Relaxed surfaces of WIr4 (R-3m)

Miller indices refer to the conventional cell with roughly a = 2.7 Å, c = 33.3 Å. A slab's termination, or an adsorbate's site, needn't be the most stable one. Unless it was free, the lattice is the bulk crystal's, which may come from another functional.

A (0001) slab (4 Ir and 1 W atoms), relaxed in RPBE with the first atom held:
5
Lattice="2.7632 0 0 -1.3816 2.393 0 0 0 23.7629" pbc="T T F"
Ir 0 1.595 11.867
Ir 0 0 7.418
W 1.382 0.798 9.588
Ir 0 0 14.159
Ir 1.382 0.798 16.341

A (0001) slab with CO added as an adsorbate (1 C, 28 Ir, 1 O and 7 W atoms), relaxed in RPBE with the first 21 atoms held:
37
Lattice="-1.3816 7.1789 0 -6.9079 2.393 0 0 0 23.7629" pbc="T T F"
Ir 0 0 6.168
Ir -4.145 2.393 6.168
Ir -1.382 2.393 6.168
Ir -5.526 4.786 6.168
Ir -2.763 4.786 6.168
Ir -6.908 7.179 6.168
Ir -4.145 7.179 6.168
W -1.382 0.798 8.338
W -5.526 3.191 8.338
W -2.763 3.191 8.338
W -6.908 5.584 8.338
W -4.145 5.584 8.338
W -1.382 5.584 8.338
W -5.526 7.977 8.338
Ir -2.763 1.595 10.617
Ir -6.908 3.988 10.617
Ir -4.145 3.988 10.617
Ir -1.382 3.988 10.617
Ir -5.526 6.381 10.617
Ir -2.763 6.381 10.617
Ir -6.908 8.774 10.617
Ir -6.897 2.41 12.916
Ir -4.165 2.394 12.917
Ir -1.369 2.389 12.901
Ir -5.517 4.768 12.917
Ir -2.773 4.777 12.901
Ir -6.911 7.192 12.901
Ir -4.145 7.179 12.919
Ir -1.402 0.801 15.078
Ir -2.74 3.196 15.075
Ir -6.924 5.601 15.075
Ir -4.131 5.6 15.078
Ir -1.388 5.561 15.075
Ir -5.519 7.957 15.078
Ir -5.526 3.191 15.339
C -5.525 3.192 17.188
O -5.524 3.193 18.349

A (0001) slab with CO added as an adsorbate (1 C, 28 Ir, 1 O and 7 W atoms), relaxed in RPBE with the first 21 atoms held:
37
Lattice="-1.3816 7.1789 0 -6.9079 2.393 0 0 0 23.7629" pbc="T T F"
Ir 0 0 6.168
Ir -4.145 2.393 6.168
Ir -1.382 2.393 6.168
Ir -5.526 4.786 6.168
Ir -2.763 4.786 6.168
Ir -6.908 7.179 6.168
Ir -4.145 7.179 6.168
W -1.382 0.798 8.338
W -5.526 3.191 8.338
W -2.763 3.191 8.338
W -6.908 5.584 8.338
W -4.145 5.584 8.338
W -1.382 5.584 8.338
W -5.526 7.977 8.338
Ir -2.763 1.595 10.617
Ir -6.908 3.988 10.617
Ir -4.145 3.988 10.617
Ir -1.382 3.988 10.617
Ir -5.526 6.381 10.617
Ir -2.763 6.381 10.617
Ir -6.908 8.774 10.617
Ir 0 0 12.899
Ir -4.15 2.384 12.906
Ir -1.371 2.393 12.906
Ir -5.537 4.774 12.906
Ir -2.768 4.795 12.906
Ir -6.913 7.194 12.906
Ir -4.129 7.176 12.906
Ir -2.763 3.191 15.083
Ir -6.912 5.628 15.077
Ir -4.181 5.557 15.077
Ir -5.486 7.958 15.077
Ir -1.408 0.81 15.154
Ir -5.503 3.207 15.153
Ir -1.379 5.555 15.153
C 0 0.001 16.546
O -0.001 0 17.744
